Relaxed surfaces of BiSb3Se6 (R3m)

Miller indices refer to the conventional cell with roughly a = 4.0 Å, c = 55.9 Å. A slab's termination, or an adsorbate's site, needn't be the most stable one. Unless it was free, the lattice is the bulk crystal's, which may come from another functional.

A (11-20) slab with H added as an adsorbate (4 Bi, 1 H, 12 Sb and 24 Se atoms, net moment 0.3 μB), relaxed in r2SCAN with the first 20 atoms held:
41
Lattice="6.9328 0 0 2.3109 18.7173 0 0 0 20.464" pbc="T T F"
Se 2.369 1.334 5.881
Se 4.601 4.358 6.026
Se 6.957 10.673 6.032
Se 2.297 13.608 6.048
Bi 0.016 0.036 6.072
Sb 6.874 5.626 6.145
Sb 4.659 9.409 6.147
Sb 4.568 14.905 6.165
Se 6.968 16.749 6.229
Se 2.321 7.525 6.27
Bi 3.466 0.021 7.981
Se 5.777 1.634 7.981
Se 1.155 4.145 7.981
Sb 3.466 5.678 7.981
Se 5.777 7.525 7.981
Sb 8.088 9.367 7.981
Se 3.466 10.903 7.981
Se 5.777 13.41 7.981
Sb 8.088 14.938 7.981
Se 3.466 16.785 7.981
Bi 6.921 0.08 10.174
Se 2.214 1.833 10.159
Se 6.268 10.764 10.343
Sb 4.131 9.221 10.527
Se 6.619 17.199 10.894
Se 1.29 7.523 11.396
Sb 3.832 15.395 11.572
Se 5.647 2.27 11.688
Se 2.84 11.122 11.659
Sb 5.44 5.799 12.138
Bi 3.306 0.674 12.273
Se 8.569 14.142 12.297
Sb 7.575 9.862 12.381
Se 3.208 17.662 12.733
H 6.301 1.937 12.962
Se 3.251 4.595 12.98
Se 4.789 8.192 12.952
Sb 7.223 16.048 13.264
Se 5.195 14.462 13.559
Sb 1.95 6.638 13.785
Se 6.744 5.191 14.258

A (11-20) slab with H added as an adsorbate (4 Bi, 1 H, 12 Sb and 24 Se atoms, net moment 0.3 μB), relaxed in r2SCAN with the first 20 atoms held:
41
Lattice="6.9328 0 0 2.3109 18.7173 0 0 0 20.464" pbc="T T F"
Se 2.369 1.334 5.881
Se 4.601 4.358 6.026
Se 6.957 10.673 6.032
Se 2.297 13.608 6.048
Bi 0.016 0.036 6.072
Sb 6.874 5.626 6.145
Sb 4.659 9.409 6.147
Sb 4.568 14.905 6.165
Se 6.968 16.749 6.229
Se 2.321 7.525 6.27
Bi 3.466 0.021 7.981
Se 5.777 1.634 7.981
Se 1.155 4.145 7.981
Sb 3.466 5.678 7.981
Se 5.777 7.525 7.981
Sb 8.088 9.367 7.981
Se 3.466 10.903 7.981
Se 5.777 13.41 7.981
Sb 8.088 14.938 7.981
Se 3.466 16.785 7.981
Se 2.262 1.789 10.151
Sb 4.192 9.291 10.169
Bi 6.886 0.197 10.32
Se 6.346 10.815 10.312
Se 6.592 17.117 10.892
Se 1.364 7.418 11.108
Sb 3.856 15.212 11.455
Sb 5.682 5.16 11.822
Se 3.014 10.876 11.851
Se 5.812 1.941 12.078
Se 8.541 13.966 12.066
Bi 3.382 0.592 12.269
Sb 7.669 9.691 12.254
Se 3.272 4.399 12.523
Se 5.008 7.598 12.665
Se 3.205 17.42 12.654
Sb 7.256 15.848 13.168
Sb 2.589 6.72 13.348
Se 5.207 14.246 13.426
H 0.465 3.634 13.901
Se 6.861 4.978 14.16

A (11-20) slab (4 Bi, 12 Sb and 24 Se atoms), relaxed in r2SCAN with the first 20 atoms held:
40
Lattice="6.9328 0 0 2.3109 18.7173 0 0 0 20.464" pbc="T T F"
Se 2.369 1.334 5.881
Se 4.601 4.358 6.026
Se 6.957 10.673 6.032
Se 2.297 13.608 6.048
Bi 0.016 0.036 6.072
Sb 6.874 5.626 6.145
Sb 4.659 9.409 6.147
Sb 4.568 14.905 6.165
Se 6.968 16.749 6.229
Se 2.321 7.525 6.27
Bi 3.466 0.021 7.981
Se 5.777 1.634 7.981
Se 1.155 4.145 7.981
Sb 3.466 5.678 7.981
Se 5.777 7.525 7.981
Sb 8.088 9.367 7.981
Se 3.466 10.903 7.981
Se 5.777 13.41 7.981
Sb 8.088 14.938 7.981
Se 3.466 16.785 7.981
Se 2.276 1.835 10.127
Se 6.339 10.749 10.344
Bi 6.904 0.249 10.433
Sb 4.192 9.19 10.504
Se 6.566 17.241 11.042
Se 1.415 7.498 11.327
Sb 3.828 15.319 11.623
Se 2.94 11.068 11.718
Se 5.839 2.099 12.022
Sb 5.614 5.675 12.011
Se 8.505 14.093 12.222
Bi 3.448 0.824 12.313
Sb 7.654 9.809 12.363
Se 3.375 4.524 12.794
Se 4.928 8.064 12.847
Se 3.19 17.556 12.766
Sb 7.24 16.006 13.302
Se 5.181 14.4 13.595
Sb 2.107 6.554 13.69
Se 6.887 5.137 14.169

A (11-20) slab (4 Bi, 12 Sb and 24 Se atoms), relaxed in HSE06+D4 with the first 20 atoms held:
40
Lattice="6.9328 0 0 2.3109 18.7173 0 0 0 20.464" pbc="T T F"
Se 2.369 1.334 5.881
Se 4.601 4.358 6.026
Se 6.957 10.673 6.032
Se 2.297 13.608 6.048
Bi 0.016 0.036 6.072
Sb 6.874 5.626 6.145
Sb 4.659 9.409 6.147
Sb 4.568 14.905 6.165
Se 6.968 16.749 6.229
Se 2.321 7.525 6.27
Bi 3.466 0.021 7.981
Se 5.777 1.634 7.981
Se 1.155 4.145 7.981
Sb 3.466 5.678 7.981
Se 5.777 7.525 7.981
Sb 8.088 9.367 7.981
Se 3.466 10.903 7.981
Se 5.777 13.41 7.981
Sb 8.088 14.938 7.981
Se 3.466 16.785 7.981
Se 2.128 1.594 10.147
Sb 4.366 9.152 10.237
Se 6.487 10.758 10.221
Bi 9.129 18.68 10.227
Se 6.483 16.889 10.541
Se 1.621 7.415 10.639
Sb 3.86 14.94 10.873
Sb 5.918 5.482 11.133
Se 8.517 13.659 11.292
Se 3.649 4.313 11.732
Se 3.147 10.789 11.779
Se 5.7 1.62 11.962
Sb 7.822 9.501 12.05
Bi 3.368 0.271 12.105
Se 5.218 7.673 12.326
Se 3.143 16.973 12.298
Sb 7.253 15.416 12.601
Se 5.201 13.801 12.732
Sb 2.379 6.207 12.849
Se 7.25 4.625 13.141

A (11-20) slab with H added as an adsorbate (4 Bi, 1 H, 12 Sb and 24 Se atoms, net moment 1 μB), relaxed in HSE06+D4 with the first 20 atoms held:
41
Lattice="6.9328 0 0 2.3109 18.7173 0 0 0 20.464" pbc="T T F"
Se 2.369 1.334 5.881
Se 4.601 4.358 6.026
Se 6.957 10.673 6.032
Se 2.297 13.608 6.048
Bi 0.016 0.036 6.072
Sb 6.874 5.626 6.145
Sb 4.659 9.409 6.147
Sb 4.568 14.905 6.165
Se 6.968 16.749 6.229
Se 2.321 7.525 6.27
Bi 3.466 0.021 7.981
Se 5.777 1.634 7.981
Se 1.155 4.145 7.981
Sb 3.466 5.678 7.981
Se 5.777 7.525 7.981
Sb 8.088 9.367 7.981
Se 3.466 10.903 7.981
Se 5.777 13.41 7.981
Sb 8.088 14.938 7.981
Se 3.466 16.785 7.981
Bi 0.009 -0.002 10.112
Sb 4.055 8.978 10.083
Se 2.338 1.568 10.227
Se 6.236 10.427 10.301
Se 6.893 16.842 10.338
Sb 4.412 14.989 10.351
Se 1.378 6.968 10.637
Se 2.192 13.503 10.57
Sb 5.712 3.998 11.441
Se 5.115 6.972 11.663
Se 2.853 10.247 11.983
Sb 7.5 9.007 12.071
Se 3.459 16.885 12.069
Bi 5.641 18.669 12.092
Se 5.898 1.464 12.246
Se 5.657 13.597 12.191
Sb 7.795 14.976 12.185
Se 3.281 3.942 12.364
Sb 2.848 6.422 12.743
Se 6.888 4.772 13.631
H 0.442 3.421 13.952
